Relaxed structures: amorphous Sb21Ga14Te65

A learned potential made each cell by melting and quenching, and DFT then relaxed it at 0 K.

A cell of the glass, with its volume free (Ga14Sb20Te63), relaxed in r2SCAN+rVV10:
97
Lattice="15.025 0 0 0 15.025 0 0 0 15.025" pbc="T T T"
Te 12.733 2.401 0.183
Te 3.732 9.675 0.453
Ga 9.378 13.264 0.614
Ga 8.555 4.935 0.832
Te 11.35 9.435 1.232
Te 0.053 7.794 1.321
Te 7.757 7.37 1.57
Ga 2.071 14.026 1.691
Te 0.104 3.986 1.789
Te 11.006 4.955 1.91
Te 3.717 5.728 1.921
Te 14.454 13.92 1.929
Sb 5.568 12.046 1.976
Te 6.9 3.486 2.192
Te 2.945 1.401 2.451
Sb 0.947 10.229 2.495
Sb 4.542 8.342 2.808
Te 10.607 13.327 2.982
Te 6.569 14.555 2.954
Sb 10.351 7.581 3.149
Sb 1.333 5.979 3.386
Ga 11.472 10.866 3.372
Sb 0.455 1.975 3.763
Sb 6.685 5.789 3.82
Te 2.838 12.683 3.848
Te 7.06 10.694 4.05
Te 9.312 1.701 4.249
Ga 8.275 12.974 4.287
Ga 10.398 4.067 4.389
Te 13.896 10.52 4.55
Te 13.294 7.636 4.647
Te 2.437 9.019 4.578
Te 12.99 4.33 4.923
Sb 4.089 14.981 4.898
Te 2.202 3.58 5.331
Te 9.966 9.916 5.383
Te 8.894 5.789 5.621
Te 12.996 14.969 5.889
Te 6.91 2.139 6.185
Ga 10.52 0.567 6.259
Te 1.622 0.431 6.827
Te 9.111 13.388 6.766
Te 4.398 5.857 6.946
Te 5.299 8.481 7.04
Sb 1.02 5.718 7.167
Te 0.549 12.893 7.254
Te 5.141 13.24 7.298
Sb 12.409 7.814 7.417
Te 11.734 10.556 7.481
Te 13.476 4.381 7.638
Ga 7.129 14.928 7.58
Te 4.591 2.511 7.972
Te 14.967 8.408 8.419
Te 10.495 1.891 8.501
Sb 13.185 0.888 8.581
Te 8.957 8.297 8.868
Sb 7.156 10.559 9.047
Sb 3.481 14.792 9.188
Sb 3.547 8.735 9.438
Te 1.94 12.162 9.537
Te 7.449 5.995 9.606
Te 1.471 4.772 9.803
Sb 4.131 5.854 9.982
Te 7.696 0.503 10.131
Te 12.811 13.53 10.15
Te 11.363 5.787 10.26
Te 5.606 3.329 10.395
Te 9.02 11.853 10.743
Ga 10.084 9.48 11.02
Te 1.216 0.908 11.117
Sb 14.128 7.35 11.102
Te 12.46 3.388 11.189
Te 5.49 9.731 11.166
Ga 0.23 13.451 11.173
Te 12.636 9.769 11.339
Te 5.639 13.919 11.286
Te 1.622 8.742 11.981
Ga 7.319 6.379 12.224
Sb 10.421 14.699 12.565
Ga 10.567 6.244 12.734
Te 4.838 6.074 12.918
Te 13.084 0.686 13.069
Te 8.929 8.301 13.12
Te 1.205 4.321 13.23
Te 8.794 4.313 13.299
Te 0.217 11.931 13.279
Ga 13.601 4.188 13.45
Sb 1.786 1.525 13.864
Te 4.455 2.368 13.93
Te 12.79 6.599 14.005
Te 11.251 12.326 13.971
Sb 5.641 14.852 14.11
Te 3.119 13.465 14.314
Sb 2.363 7.319 14.463
Ga 13.641 13.473 14.542
Te 9.181 0.739 14.892
Te 7.439 11.732 14.876

A cell of the glass, with its volume free (Ga14Sb22Te67), relaxed in r2SCAN+rVV10:
103
Lattice="15.2863 0 0 0 15.2863 0 0 0 15.2863" pbc="T T T"
Te 12.791 1.198 0.226
Te 7.048 4.829 0.266
Te 15.008 2.893 0.375
Te 0.845 11.276 0.543
Te 9.419 7.328 0.727
Te 2.475 5.049 1.052
Te 11.053 9.589 1.131
Ga 5.059 10.766 1.187
Te 7.681 11.362 1.422
Te 13.803 12.473 1.426
Te 13.204 5.935 1.783
Te 10.463 3.072 2.164
Te 1.989 7.513 2.319
Sb 13.457 8.687 2.34
Sb 7.637 2.947 2.39
Te 6.193 14.946 2.448
Te 2.087 14.469 2.688
Te 3.517 3.154 2.788
Sb 10.549 5.779 2.947
Te 10.456 14.29 2.994
Sb 5.658 6.667 3.222
Ga 8.065 13.268 3.317
Te 3.857 10.728 3.563
Te 7.61 8.66 3.736
Sb 1.095 1.857 3.796
Sb 0.32 12.632 4.132
Te 7.635 4.971 4.328
Sb 4.337 13.557 4.326
Te 15.27 4.756 4.751
Ga 1.808 6.619 4.786
Te 12.099 8.264 4.857
Ga 6.049 10.246 5.025
Te 11.896 2.662 5.247
Te 14.146 14.786 5.17
Ga 10.519 0.35 5.264
Te 8.04 1.315 5.339
Te 4.27 6.385 5.699
Te 7.205 12.481 5.689
Sb 11.43 11.804 5.851
Te 1.148 8.814 6.125
Sb 4.91 0.91 6.292
Te 2.095 1.752 6.449
Te 2.204 12.635 6.449
Ga 13.883 8.588 6.753
Sb 9.737 9.572 6.869
Ga 0.764 14.766 6.97
Ga 14.71 4.571 7.306
Te 5.444 8.967 7.273
Te 13.787 11.215 7.334
Te 10.581 14.023 7.359
Ga 8.104 2.649 7.565
Te 13.312 2.387 7.706
Te 5.543 3.374 7.655
Te 7.545 6.609 7.738
Te 9.729 4.731 7.92
Te 13.091 6.569 8.183
Te 1.76 5.083 8.441
Te 4.802 14.425 8.481
Te 7.535 10.476 8.732
Sb 2.484 8.394 8.799
Te 11.185 8.923 9.244
Te 15.177 15.097 9.409
Te 8.604 0.883 9.477
Te 2.551 11.179 9.499
Sb 12.911 13.079 9.707
Sb 5.622 1.505 10.08
Te 2.71 2.04 10.332
Sb 7.979 8.059 10.26
Te 15.272 8.228 10.387
Te 10.377 11.481 10.467
Te 10.759 4.408 10.658
Ga 0.905 5.745 10.823
Sb 2.363 14.578 10.896
Te 5.208 7.832 10.978
Ga 8.787 2.794 11.258
Te 12.092 0.148 11.514
Te 6.524 4.161 11.485
Te 14.62 3.746 11.593
Te 14.125 11.689 11.856
Sb 9.61 14.324 12.241
Te 2.744 10.94 12.319
Te 5.271 14.85 12.308
Te 12.377 7.642 12.5
Te 6.971 11.557 12.633
Ga 1.306 8.669 12.66
Ga 5.057 9.701 12.815
Te 2.445 6.287 12.905
Sb 11.563 10.53 12.972
Sb 1.638 2.732 13.053
Sb 10.02 6.271 13.169
Te 8.615 9.397 13.248
Te 1.017 15.281 13.373
Te 9.016 1.591 13.656
Ga 6.637 2.944 13.806
Te 11.492 3.938 13.853
Sb 13.395 14.105 13.942
Sb 14.015 5.261 14.135
Te 4.666 1.349 14.37
Te 14.79 9.194 14.545
Te 10.688 13.126 14.56
Te 4.81 8.571 15.147
Sb 6.746 13.587 15.137
Te 4.055 12.792 15.168

A cell of the glass, with its volume free (Ga14Sb20Te63), relaxed in r2SCAN+rVV10:
97
Lattice="14.8336 0 0 0 14.8336 0 0 0 14.8336" pbc="T T T"
Te 4.919 7.509 0.478
Te 8.549 4.703 0.603
Sb 12.319 3.563 0.718
Te 14.797 5.205 0.753
Te 2.403 1.817 0.905
Sb 14.779 14.75 0.9
Te 0.999 9.724 1.085
Ga 10.765 9.773 1.107
Te 6.156 14.631 1.106
Ga 7.389 6.958 1.226
Te 12.199 13.138 1.33
Te 9.659 1.498 1.576
Sb 3.802 10.057 1.839
Te 3.491 5.759 2.079
Ga 0.814 3.245 2.449
Ga 4.442 1.22 2.549
Te 6.739 10.86 2.522
Te 11.865 7.905 2.608
Te 9.529 11.613 2.63
Te 2.05 12.485 2.573
Te 13.286 2.154 3.024
Ga 14.263 8.972 3.104
Te 6.164 2.932 3.616
Te 7.582 6.843 3.858
Sb 10.272 14.656 3.868
Te 13.523 11.287 4.106
Te 3.54 14.344 4.361
Sb 4.901 5.761 4.513
Ga 6.56 9.223 4.541
Te 2.004 3.807 4.741
Te 9.785 4.227 4.674
Te 7.622 14.066 4.763
Sb 10.965 10.391 4.948
Sb 12.84 5.653 5.006
Te 4.043 8.62 4.962
Te 0.406 7.418 5.063
Te 14.427 0.153 5.265
Ga 1.939 1.293 5.61
Te 10.459 1.829 5.951
Te 5.683 2.728 6.375
Te 1.617 11.234 6.461
Sb 5.373 11.7 6.504
Te 11.56 12.779 6.496
Te 7.747 10.149 6.658
Ga 13.055 1.721 6.816
Te 11.367 7.382 6.759
Ga 9.531 5.494 7.043
Sb 14.265 9.529 7.036
Sb 7.562 0.637 7.191
Te 13.532 4.218 7.347
Te 7.086 6.468 7.704
Te 2.589 0.885 8.168
Sb 3.666 10.04 8.246
Te 9.487 12.81 8.313
Te 2.492 5.07 8.429
Te 5.704 13.652 8.463
Sb 0.681 13.252 8.776
Te 9.847 3.691 8.901
Te 12.657 0.934 9.296
Te 0.548 8.04 9.256
Sb 0.855 2.871 9.44
Te 10.143 9.159 9.504
Te 13.249 11.253 9.49
Ga 7.479 4.558 9.561
Ga 7.736 8.143 9.73
Te 5.761 2.629 9.777
Te 2.723 11.891 10.264
Sb 12.307 7.034 10.435
Te 3.863 6.113 10.603
Te 5.839 9.661 10.64
Sb 11.194 13.404 10.578
Te 8.705 0.274 10.665
Sb 0.218 9.998 11.3
Te 14.603 14.489 11.324
Te 13.489 4.472 11.406
Sb 7.17 12.545 11.375
Ga 4.396 3.704 11.712
Te 7.678 6.208 11.695
Te 9.67 10.947 11.776
Te 10.368 5.354 11.906
Te 2.028 2.658 12.093
Te 4.83 14.659 12.074
Te 2.088 7.091 12.501
Te 8.636 1.966 12.867
Te 13.134 8.255 12.863
Ga 0.707 4.871 12.976
Te 0.793 13.019 13.573
Ga 6.192 1.332 13.761
Te 13.391 1.655 13.792
Te 4.432 10.915 13.989
Te 5.267 3.746 14.133
Te 8.446 12.625 14.065
Sb 10.558 14.684 14.232
Te 12.5 10.956 14.382
Te 8.859 8.578 14.542
Sb 3.71 13.562 14.524
Sb 10.746 6.31 14.621

A cell of the glass, with its volume free (Ga14Sb22Te67), relaxed in r2SCAN+rVV10:
103
Lattice="15.3726 0 0 0 15.3726 0 0 0 15.3726" pbc="T T T"
Te 11.751 3.599 0.136
Te 12.792 7.522 0.066
Te 5.001 11.753 0.891
Te 13.076 11.92 1.045
Ga 14.085 3.743 1.248
Te 9.31 11.433 1.166
Te 1.866 14.054 1.152
Ga 7.034 10.106 1.33
Sb 0.066 7.374 1.501
Te 4.032 4.248 1.605
Te 14.243 1.131 2.142
Te 9.882 6.965 2.082
Ga 10.506 2.67 2.194
Sb 0.164 11.477 2.233
Te 10.577 15.331 2.271
Te 7.926 3.164 2.453
Te 5.74 15.366 2.593
Te 7.388 6.164 2.888
Te 2.771 7.246 2.996
Te 14.201 5.323 3.349
Sb 4.426 13.008 3.446
Te 2.406 2.99 3.543
Te 6.302 8.877 3.517
Te 14.506 9.162 3.689
Te 10.233 10.805 3.841
Sb 0.944 15.349 3.801
Ga 1.361 5.316 4.199
Sb 8.365 14.229 4.152
Sb 12.48 0.373 4.358
Te 14.389 13.337 4.46
Te 11.37 3.275 4.663
Sb 5.121 1.798 4.813
Ga 1.458 8.529 4.915
Ga 8.759 3.018 4.98
Ga 7.959 10.227 5.027
Te 6.377 12.35 5.517
Te 2.365 10.843 5.653
Te 0.025 2.126 5.879
Te 10.461 13.036 5.854
Te 7.823 0.824 6.137
Te 11.801 6.721 6.191
Te 3.696 15.148 6.175
Te 7.78 4.988 6.456
Te 0.83 6.472 6.545
Te 4.864 7.352 6.491
Te 3.889 3.646 7.023
Sb 11.181 9.335 6.979
Te 8.365 9.184 7.334
Sb 4.371 10.021 7.476
Ga 10.107 5.514 7.74
Sb 1.961 1.474 7.807
Te 14.602 9.599 7.829
Te 0.689 13.687 8.01
Sb 13.56 12.365 8.158
Te 10.858 3.049 8.339
Te 11.258 14.674 8.252
Sb 3.208 6.269 8.458
Sb 6.33 3.301 8.661
Te 4.179 13.037 9.223
Sb 13.674 7.506 9.507
Te 2.549 8.995 9.464
Te 11.19 8.916 9.822
Te 13.421 1.111 10.006
Te 5.904 5.737 10.04
Te 7.623 14.748 10.015
Te 9.69 6.481 10.144
Te 0.931 4.084 10.199
Te 4.429 1.398 10.281
Te 9.115 3.351 10.446
Sb 1.703 12.365 10.405
Sb 10.187 13.609 10.627
Te 6.521 9.411 10.728
Te 13.301 12.124 10.956
Sb 5.717 12.328 11.517
Ga 4.07 8.984 11.676
Ga 14.181 14.498 11.682
Te 12.545 4.803 11.813
Te 2.929 3.065 11.924
Te 15.11 8.136 11.87
Sb 14.516 2.815 12.049
Sb 10.988 0.683 12.113
Te 1.364 14.608 12.063
Sb 6.962 1.13 12.205
Ga 4.732 5.096 12.28
Te 3.463 11.207 12.917
Ga 7.825 9.499 13.006
Te 3.28 7.014 13.165
Te 10.296 8.729 13.288
Ga 14.061 6.235 13.414
Te 5.03 14.698 13.426
Te 8.858 4.895 13.613
Te 8.491 12.021 13.583
Te 12.906 15.08 13.882
Te 6.301 4.011 14.106
Te 8.97 0.637 14.264
Sb 13.616 10.045 14.287
Te 0.449 4.77 14.823
Te 6.552 8.209 14.933
Ga 9.026 7.158 14.991
Te 4.001 2.061 15.233
Te 0.929 9.811 15.173
Te 1.394 1.101 15.256
Sb 7.038 13.811 15.27

A cell of the glass, with its volume free (Ga14Sb20Te63), relaxed in r2SCAN+rVV10:
97
Lattice="14.9505 0 0 0 14.9505 0 0 0 14.9505" pbc="T T T"
Te 3.106 14.212 0.045
Ga 4.924 1.128 0.255
Te 5.538 7.303 0.317
Te 8.142 3.334 0.446
Te 10.727 13.917 0.422
Te 9.747 8.992 0.586
Te 14.697 3.105 0.692
Ga 8.108 14.148 0.813
Te 6.654 11.871 0.891
Ga 0.35 5.545 1.293
Sb 2.985 8.202 1.392
Sb 10.094 5.314 1.511
Sb 5.701 4.548 1.732
Te 14.404 13.744 1.768
Te 13.195 6.922 2.196
Sb 7.427 8.667 2.221
Ga 11.994 12.983 2.492
Sb 14.739 9.496 2.585
Te 8.262 0.97 2.78
Te 2.511 5.664 2.848
Te 5.565 1.644 2.858
Te 2.264 1.375 3.128
Sb 14.429 1.967 3.252
Te 11.983 10.488 3.283
Te 11.212 3.558 3.417
Te 1.085 12.221 3.423
Te 8.421 6.347 3.515
Te 4.711 13.194 3.73
Te 8.77 11.331 3.889
Te 4.684 9.252 4.15
Ga 12.731 5.492 4.399
Te 11.22 14.603 4.566
Sb 2.727 14.509 5.233
Te 14.799 4.073 5.32
Te 0.143 8.66 5.27
Te 4.985 5.201 5.449
Sb 13.705 11.645 5.68
Sb 6.272 11.795 5.705
Sb 2.162 5.976 5.785
Ga 9.79 12.693 5.843
Sb 2.448 10.298 6.032
Te 13.535 14.465 6.085
Te 11.669 6.977 6.241
Ga 5.277 7.741 6.152
Te 8.383 3.719 6.447
Te 4.74 1.282 6.489
Te 7.764 13.971 6.837
Te 7.732 7.548 6.973
Ga 10.604 4.89 7.334
Te 11.349 11.086 7.265
Te 12.201 2.795 7.397
Sb 9.709 1.435 7.532
Te 0.711 11.956 7.814
Te 4.335 12.235 7.928
Te 3.471 8.452 7.963
Sb 5.458 3.933 8.111
Te 2.506 4.045 8.217
Te 8.143 9.997 8.287
Te 14.519 6.678 8.879
Sb 4.182 14.931 8.913
Te 1.424 0.573 8.971
Sb 13.585 10.357 9.291
Te 6.432 6.288 9.55
Te 10.322 5.662 9.884
Te 13.963 3.054 10.07
Te 8.717 1.479 10.243
Te 11.151 14.743 10.231
Sb 1.928 5.84 10.314
Sb 6.189 10.341 10.315
Te 7.956 12.574 10.295
Ga 12.875 5.473 10.571
Te 11.223 9.247 10.867
Te 13.542 12.732 10.866
Te 5.095 2.445 10.963
Te 0.603 9.273 11.225
Te 2.728 12.78 11.168
Ga 9.654 3.639 11.488
Ga 12.621 1.413 11.722
Sb 1.935 0.541 11.868
Te 0.961 3.754 12.049
Te 5.332 4.999 11.988
Ga 11.769 11.362 12.318
Te 7.417 8.89 12.367
Ga 13.252 8.509 12.468
Te 9.446 12.634 12.764
Sb 0.888 11.459 13.048
Te 8.013 5.135 13.09
Te 12.917 6.064 13.106
Te 14.383 0.15 13.187
Te 11.181 2.784 13.373
Sb 4.853 12.632 13.444
Te 6.944 0.403 13.711
Te 3.371 10.155 13.847
Ga 8.277 10.622 14.111
Te 1.396 6.975 14.315
Te 13.085 10.316 14.38
Te 3.903 3.484 14.778

A cell of the glass, with its volume free (Ga14Sb22Te67), relaxed in r2SCAN+rVV10:
103
Lattice="15.3144 0 0 0 15.3144 0 0 0 15.3144" pbc="T T T"
Te 9.759 9.528 0.2
Te 3.016 10.929 0.639
Te 10.382 13.221 0.693
Ga 13.203 3.448 0.986
Te 11.044 7.292 1.011
Te 13.939 11.326 1.045
Te 0.051 1.955 1.084
Te 14.383 14.138 1.168
Te 6.58 8.729 1.282
Te 4.48 3.615 1.561
Te 8.191 4.912 1.631
Te 4.628 14.925 1.717
Sb 3.813 8.27 1.87
Te 7.614 0.523 2.254
Ga 0.96 11.104 2.342
Te 13.535 8.177 2.603
Sb 6.514 11.161 2.784
Sb 2.804 1.893 3.146
Te 12.301 4.523 3.132
Te 1.082 13.597 3.163
Sb 12.183 10.707 3.264
Sb 6.941 3.014 3.428
Te 9.812 1.939 3.575
Te 1.393 4.65 3.615
Te 0.859 8.84 3.62
Te 5.22 6.283 4.116
Te 8.679 10.18 4.253
Te 4.281 10.616 4.506
Te 11.441 13.683 4.466
Te 6.915 14.153 5.013
Sb 14.315 3.938 5.055
Ga 9.062 12.59 5.191
Te 9.299 5.669 5.415
Sb 11.382 7.607 5.403
Te 4.364 2.063 5.478
Ga 4.834 8.342 5.667
Te 15.023 0.349 5.778
Te 13.424 10.475 5.776
Sb 3.315 4.829 5.901
Sb 9.8 0.606 6.089
Te 13.965 6.552 6.123
Sb 2.189 14.426 6.571
Ga 12.036 12.478 6.764
Te 1.515 11.695 6.917
Te 2.544 7.751 6.98
Te 11.78 2.46 7.129
Te 7.701 2.228 7.322
Ga 8.605 6.976 7.514
Te 5.797 13.395 7.473
Te 6.523 8.66 7.724
Te 9.548 11.962 7.694
Te 1.055 3.68 7.839
Te 10.769 8.53 8.092
Sb 14.434 0.818 8.502
Te 5.182 4.775 8.46
Ga 7.172 15.275 8.663
Ga 9.809 2.971 8.812
Sb 0.076 6.188 8.902
Te 13.184 13.574 8.878
Sb 4.257 7.417 9.237
Te 1.796 15.151 9.28
Te 9.595 14.424 9.364
Te 8.931 5.387 9.638
Te 14.246 9.507 9.64
Sb 0.589 11.964 9.604
Te 3.258 10.708 9.683
Te 13.094 4.773 9.86
Ga 11.275 6.64 9.882
Sb 3.06 3.597 9.978
Te 5.624 0.699 10.64
Te 6.856 11.595 10.83
Te 10.103 1.581 11.021
Te 1.942 5.912 11.152
Te 9.942 11.387 11.579
Sb 7.285 2.959 11.698
Te 7.286 8.09 12.042
Te 3.548 9.32 12.135
Ga 13.695 9.23 12.188
Te 12.698 11.775 12.233
Te 14.518 1.618 12.267
Sb 7.197 14.059 12.323
Te 11.64 7.531 12.362
Sb 12.282 3.385 12.675
Te 4.937 4.363 12.683
Ga 9.604 9.14 12.883
Te 0.77 12.724 12.878
Te 4.48 13.16 12.924
Te 9.166 4.984 13.159
Sb 5.945 10.506 13.3
Te 2.973 1.151 13.429
Ga 1.665 10.433 13.707
Sb 0.805 3.222 13.97
Te 0.039 8.455 13.988
Te 12.08 13.973 13.99
Te 7.347 1.467 14.2
Sb 6.48 6.205 14.167
Te 13.779 5.187 14.422
Te 3.564 6.893 14.764
Sb 2.528 13.979 14.908
Ga 9.082 3.344 15.13
Te 7.818 12.729 15.098
Te 11.323 1.918 15.152
Ga 4.852 1.569 15.278
